Relaxed structures from a DFT study of CH3N(CH)CCH adsorbed on Al/Co-terminated CoAl(110)

They can include metastable forms and reference structures, such as a clean host or a free molecule. Learned potentials proposed many of the starting structures, and made any amorphous part.

A slab (Al32C4Co32H5N), relaxed in rev-vdW-DF2 with the first 32 atoms held:
74
Lattice="9.8332 0 0 -3.2777 9.2708 0 0 0 22.5" pbc="T T F"
Al 0 0 6
Co 2.458 0 6
Al 4.917 0 6
Co 7.375 0 6
Co -0.819 2.318 6
Al 1.639 2.318 6
Co 4.097 2.318 6
Al 6.555 2.318 6
Al -1.639 4.635 6
Co 0.819 4.635 6
Al 3.278 4.635 6
Co 5.736 4.635 6
Co -2.458 6.953 6
Al 0 6.953 6
Co 2.458 6.953 6
Al 4.917 6.953 6
Co 0.819 1.159 8.007
Al 3.278 1.159 8.007
Co 5.736 1.159 8.007
Al 8.194 1.159 8.007
Al 0 3.477 8.007
Co 2.458 3.477 8.007
Al 4.917 3.477 8.007
Co 7.375 3.477 8.007
Co -0.819 5.794 8.007
Al 1.639 5.794 8.007
Co 4.097 5.794 8.007
Al 6.555 5.794 8.007
Al -1.639 8.112 8.007
Co 0.819 8.112 8.007
Al 3.278 8.112 8.007
Co 5.736 8.112 8.007
Co 2.463 0.027 9.964
Al 9.812 0.011 9.985
Co -0.808 2.313 10.035
Al 1.635 2.316 10.041
Co 4.092 2.312 9.996
Al 6.546 2.328 10.023
Al -1.624 4.64 10.036
Co 0.822 4.621 10.011
Al 3.29 4.63 10.02
Co 5.741 4.646 9.998
Al 0.037 6.924 10.005
Co 7.346 6.935 9.959
Co 2.464 6.965 10.017
Al 4.912 6.962 10.043
Al 1.636 9.26 10.039
Co 4.097 9.269 10.03
Al -1.581 8.037 11.765
Co 5.71 1.147 11.951
Co 2.48 3.455 11.961
Co 7.39 3.509 11.952
Co -0.759 5.832 12.048
Co 4.124 5.791 11.962
Co 0.782 1.041 12.051
Al 3.28 1.133 12.114
Al 8.112 1.217 12.12
Al 4.933 3.473 12.124
Al 1.707 5.745 12.083
Al 6.58 5.803 12.126
Co 0.769 8.035 12.076
Co 5.824 8.198 12.052
Al 0.01 3.468 12.155
Al 3.279 8.113 12.155
C -2.49 8.866 13.389
C 9.421 0.263 13.543
C -0.506 7.478 13.532
N -1.584 8.168 14.196
H 0.046 6.925 14.299
H 8.97 0.579 14.492
H 7.077 6.714 15.199
C -2.112 7.585 15.428
H -2.702 8.34 15.964
H -1.275 7.258 16.057

A slab (Al32C4Co32H5N), relaxed in rev-vdW-DF2 with the first 32 atoms held:
74
Lattice="9.8332 0 0 -3.2777 9.2708 0 0 0 22.5" pbc="T T F"
Al 0 0 6
Co 2.458 0 6
Al 4.917 0 6
Co 7.375 0 6
Co -0.819 2.318 6
Al 1.639 2.318 6
Co 4.097 2.318 6
Al 6.555 2.318 6
Al -1.639 4.635 6
Co 0.819 4.635 6
Al 3.278 4.635 6
Co 5.736 4.635 6
Co -2.458 6.953 6
Al 0 6.953 6
Co 2.458 6.953 6
Al 4.917 6.953 6
Co 0.819 1.159 8.007
Al 3.278 1.159 8.007
Co 5.736 1.159 8.007
Al 8.194 1.159 8.007
Al 0 3.477 8.007
Co 2.458 3.477 8.007
Al 4.917 3.477 8.007
Co 7.375 3.477 8.007
Co -0.819 5.794 8.007
Al 1.639 5.794 8.007
Co 4.097 5.794 8.007
Al 6.555 5.794 8.007
Al -1.639 8.112 8.007
Co 0.819 8.112 8.007
Al 3.278 8.112 8.007
Co 5.736 8.112 8.007
Al 0.001 0.007 10.04
Co 2.43 -0.001 10.041
Co 7.372 -0.001 9.989
Al 1.67 2.296 10.012
Co 4.109 2.308 9.996
Al 6.547 2.311 10.025
Co 8.996 2.312 9.978
Al -1.641 4.647 9.99
Al 3.293 4.637 9.994
Co 5.756 4.626 10.022
Co 0.827 4.666 9.972
Co -2.45 6.949 10.034
Co 2.446 6.953 9.997
Al 4.907 6.959 10.021
Al 1.634 9.262 10.016
Al -0.01 6.951 10.065
Al 0.154 3.444 11.829
Co 2.545 3.509 11.926
Co 4.072 5.762 11.936
Co 5.741 8.13 11.949
Co 5.731 1.124 11.953
Co 7.431 3.528 12.002
Co 0.83 8.126 11.973
Al 3.299 1.163 12.118
Al 8.167 1.154 12.07
Al 4.953 3.463 12.134
Co -0.87 5.624 12.106
Al 1.64 5.802 12.142
Al 6.468 5.845 12.114
Al 3.288 8.085 12.137
Co 0.798 1.215 12.154
Al -1.63 8.082 12.151
C -1.113 3.893 13.386
C 7.766 4.883 13.54
C 0.417 2.075 13.785
N -0.357 3.094 14.286
H 7.3 5.183 14.488
H 1.002 1.627 14.602
C -0.252 3.558 15.67
H 0.239 4.544 15.695
H -1.258 3.645 16.104
H 0.337 2.838 16.249

A slab (Al32C4Co32H5N), relaxed in rev-vdW-DF2 with the first 32 atoms held:
74
Lattice="9.8332 0 0 -3.2777 9.2708 0 0 0 22.5" pbc="T T F"
Al 0 0 6
Co 2.458 0 6
Al 4.917 0 6
Co 7.375 0 6
Co -0.819 2.318 6
Al 1.639 2.318 6
Co 4.097 2.318 6
Al 6.555 2.318 6
Al -1.639 4.635 6
Co 0.819 4.635 6
Al 3.278 4.635 6
Co 5.736 4.635 6
Co -2.458 6.953 6
Al 0 6.953 6
Co 2.458 6.953 6
Al 4.917 6.953 6
Co 0.819 1.159 8.007
Al 3.278 1.159 8.007
Co 5.736 1.159 8.007
Al 8.194 1.159 8.007
Al 0 3.477 8.007
Co 2.458 3.477 8.007
Al 4.917 3.477 8.007
Co 7.375 3.477 8.007
Co -0.819 5.794 8.007
Al 1.639 5.794 8.007
Co 4.097 5.794 8.007
Al 6.555 5.794 8.007
Al -1.639 8.112 8.007
Co 0.819 8.112 8.007
Al 3.278 8.112 8.007
Co 5.736 8.112 8.007
Co 2.46 0.006 9.985
Al 4.921 0.015 10.016
Co 7.372 0.002 9.998
Al 9.823 0.009 10.026
Co -0.795 2.308 10.025
Al 1.645 2.319 10.019
Co 4.1 2.324 10
Al 6.564 2.321 10.008
Co 0.804 4.643 10.016
Al 3.283 4.645 10.018
Co 5.744 4.633 10.006
Al -0.004 6.945 10.019
Al 4.901 6.945 9.996
Co 7.373 6.921 9.982
Co 2.435 6.975 10.013
Al -1.634 4.624 10.05
Co 5.763 1.193 11.936
Co 2.471 3.49 11.931
Al -1.759 8.071 11.922
Co 5.666 8.056 11.912
Co 0.886 1.175 12.025
Co 7.367 3.438 11.957
Co 4.114 5.817 11.95
Co 0.783 8.14 11.956
Al 8.216 1.132 12.129
Al 3.33 1.202 12.125
Al 0.001 3.478 12.12
Co -0.743 5.832 12.129
Al 1.691 5.782 12.107
Al 6.569 5.767 12.146
Al 3.247 8.124 12.149
Al 4.917 3.5 12.159
C -0.385 8.566 13.429
C 1.843 0.246 13.498
C -0.523 6.269 13.929
H 1.297 0.35 14.447
N -0.323 7.501 14.422
H -0.527 5.519 14.737
C -0.136 7.83 15.829
H 0.811 8.379 15.953
H -0.961 8.462 16.192
H -0.104 6.904 16.415

A slab (Al32C4Co32H5N), relaxed in rev-vdW-DF2 with the first 32 atoms held:
74
Lattice="9.8332 0 0 -3.2777 9.2708 0 0 0 22.5" pbc="T T F"
Al 0 0 6
Co 2.458 0 6
Al 4.917 0 6
Co 7.375 0 6
Co -0.819 2.318 6
Al 1.639 2.318 6
Co 4.097 2.318 6
Al 6.555 2.318 6
Al -1.639 4.635 6
Co 0.819 4.635 6
Al 3.278 4.635 6
Co 5.736 4.635 6
Co -2.458 6.953 6
Al 0 6.953 6
Co 2.458 6.953 6
Al 4.917 6.953 6
Co 0.819 1.159 8.007
Al 3.278 1.159 8.007
Co 5.736 1.159 8.007
Al 8.194 1.159 8.007
Al 0 3.477 8.007
Co 2.458 3.477 8.007
Al 4.917 3.477 8.007
Co 7.375 3.477 8.007
Co -0.819 5.794 8.007
Al 1.639 5.794 8.007
Co 4.097 5.794 8.007
Al 6.555 5.794 8.007
Al -1.639 8.112 8.007
Co 0.819 8.112 8.007
Al 3.278 8.112 8.007
Co 5.736 8.112 8.007
Co 2.456 0.013 10.02
Al 4.927 -0.001 10.008
Al 1.612 2.285 9.993
Co 4.078 2.312 10
Al 6.556 2.307 10.01
Co 9.017 2.302 10.01
Al -1.641 4.641 10.006
Co 0.825 4.635 9.976
Co 5.724 4.647 10.008
Al 3.299 4.669 9.982
Co 2.48 6.948 10.017
Al -0.005 6.957 10.011
Co 7.365 6.96 10.001
Co 4.109 9.261 10.012
Al 0.004 0.002 10.05
Al 4.916 6.954 10.066
Co 2.363 3.553 11.801
Co 5.737 1.148 11.939
Co 7.365 3.486 11.922
Co -0.854 5.812 11.938
Co 0.818 8.133 11.919
Co 5.747 8.131 11.987
Co 0.878 1.277 12.097
Al 4.941 3.429 12.056
Al -0.065 3.531 12.103
Co 4.003 5.647 12.146
Al 1.569 5.842 12.116
Al 6.538 5.8 12.116
Al -1.633 8.128 12.129
Al 3.28 8.089 12.145
Al 3.321 1.156 12.197
Al 8.201 1.174 12.16
C 2.609 3.005 13.544
C 1.898 1.831 13.728
C 3.929 4.956 13.876
N 3.32 3.847 14.413
H 1.707 1.358 14.704
H 4.45 5.509 14.675
C 3.42 3.493 15.832
H 3.924 2.52 15.935
H 2.413 3.421 16.268
H 3.996 4.261 16.359
